Relaxed structures: Ge0.875Sn0.125/Si0.25Ge0.75 on Ge0.9Sn0.1(001)

Each layer is strained to the substrate's lattice, and an alloy is one quasirandom cell.

Bulk Si0.25Ge0.75, strained in its (001) plane (24 Ge and 8 Si atoms), relaxed in r2SCAN+rVV10:
32
Lattice="8.1162 0 0 0 8.1162 0 0 0 10.9637" pbc="T T T"
Ge 4.068 4.095 0.661
Ge 8.108 4.064 0.693
Ge 4.064 8.079 0.655
Ge 8.112 8.111 0.687
Ge 2.035 4.064 2.054
Ge 6.083 4.087 2.086
Ge 2.039 8.112 2.061
Ge 6.078 8.088 2.092
Ge 2.026 6.084 3.444
Ge 2.056 2.034 3.461
Ge 6.06 2.038 3.468
Si 6.09 6.079 3.452
Si 4.058 2.06 4.83
Ge 4.081 6.055 4.802
Ge 8.093 6.083 4.826
Ge 0 2.033 4.856
Ge 4.065 0.019 6.143
Si 4.039 4.039 6.166
Si 0.018 4.07 6.195
Si 8.108 8.104 6.175
Si 2.035 4.063 7.488
Ge 6.079 4.085 7.516
Ge 2.009 8.112 7.508
Ge 6.106 8.088 7.538
Ge 6.091 2.033 8.891
Ge 2.025 2.061 8.867
Ge 2.056 6.056 8.882
Si 6.061 6.082 8.904
Si 4.082 6.083 10.236
Ge 8.093 6.079 10.245
Ge 0 2.038 10.274
Ge 4.059 2.033 10.266

A superlattice of the two layers (81 Ge, 10 Si and 5 Sn atoms), relaxed in r2SCAN:
96
Lattice="8.1162 0 0 0 8.1162 0 0 0 33.8067" pbc="T T T"
Ge 8.094 4.086 0.739
Ge 4.07 0.023 0.773
Ge 4.08 4.03 0.75
Ge 8.107 8.083 0.76
Ge 2.018 4.082 2.101
Ge 6.099 4.061 2.185
Ge 2.02 8.087 2.154
Ge 6.101 8.107 2.19
Ge 1.944 2.053 3.458
Ge 6.18 2.026 3.57
Ge 2.047 6.055 3.575
Ge 6.075 6.083 3.622
Ge 0.057 2.047 4.993
Sn 4.011 2.043 5.002
Ge 0.025 6.067 4.981
Ge 4.038 6.059 5.049
Ge 0.029 4.071 6.437
Ge 0.107 8.104 6.351
Ge 3.938 8.038 6.474
Ge 4.044 4.119 6.559
Sn 6.118 0.054 7.853
Ge 6.13 4.028 7.866
Ge 1.999 4.092 7.945
Ge 1.984 8.078 7.935
Ge 1.946 2.028 9.3
Ge 6.186 2.129 9.375
Ge 2.008 6.085 9.421
Sn 6.092 6.014 9.511
Ge 0.029 2.054 10.84
Sn 4.044 2.051 10.846
Ge 0.109 6.076 10.941
Ge 3.938 6.072 10.958
Ge 0.025 0.008 12.274
Ge 0.051 4.061 12.313
Ge 4.009 4.123 12.422
Ge 4.035 8.057 12.379
Ge 6.122 4.095 13.712
Ge 6.122 8.084 13.705
Ge 1.994 0.001 13.759
Ge 1.992 4.063 13.813
Ge 6.171 2.029 15.057
Ge 1.944 2.017 15.153
Ge 2.001 6.104 15.202
Ge 6.115 6.092 15.177
Sn 4.087 2.025 16.6
Ge 8.086 2.022 16.583
Ge 4.064 6.095 16.58
Ge 8.11 6.098 16.622
Ge 8.097 0.008 18.025
Ge 8.104 4.053 17.997
Ge 4.071 4.156 18.07
Ge 4.077 8.022 18.085
Ge 2.012 4.067 19.413
Ge 2.019 8.109 19.428
Ge 6.107 4.103 19.45
Ge 6.098 8.073 19.483
Ge 2.052 2.036 20.826
Ge 6.063 2.043 20.833
Ge 1.997 6.082 20.816
Si 6.115 6.074 20.844
Ge 8.115 2.034 22.229
Si 4.058 2.062 22.195
Ge 4.076 6.051 22.159
Ge 8.095 6.08 22.23
Ge 4.064 0.017 23.51
Si 4.037 4.039 23.535
Si 0.019 4.063 23.579
Si 8.108 8.109 23.558
Si 2.037 4.059 24.863
Ge 6.077 4.082 24.892
Ge 2.011 8.113 24.886
Ge 6.104 8.088 24.916
Ge 2.026 2.062 26.244
Ge 6.089 2.033 26.271
Ge 2.056 6.051 26.256
Si 6.061 6.078 26.282
Ge 4.055 2.032 27.643
Si 4.08 6.079 27.611
Ge 8.094 6.072 27.627
Ge 0.001 2.04 27.657
Ge 4.066 4.091 29.004
Ge 0 8.109 29.028
Ge 4.058 8.078 28.988
Ge 8.108 4.061 29.056
Ge 2.046 4.062 30.417
Ge 6.07 4.081 30.443
Ge 2.043 8.108 30.408
Ge 6.072 8.089 30.415
Ge 2.067 2.024 31.82
Ge 6.052 2.018 31.817
Ge 2.04 6.088 31.807
Si 6.075 6.094 31.783
Ge 8.074 6.091 33.132
Si 4.065 2.02 33.202
Ge 8.112 2.021 33.191
Ge 4.098 6.092 33.181
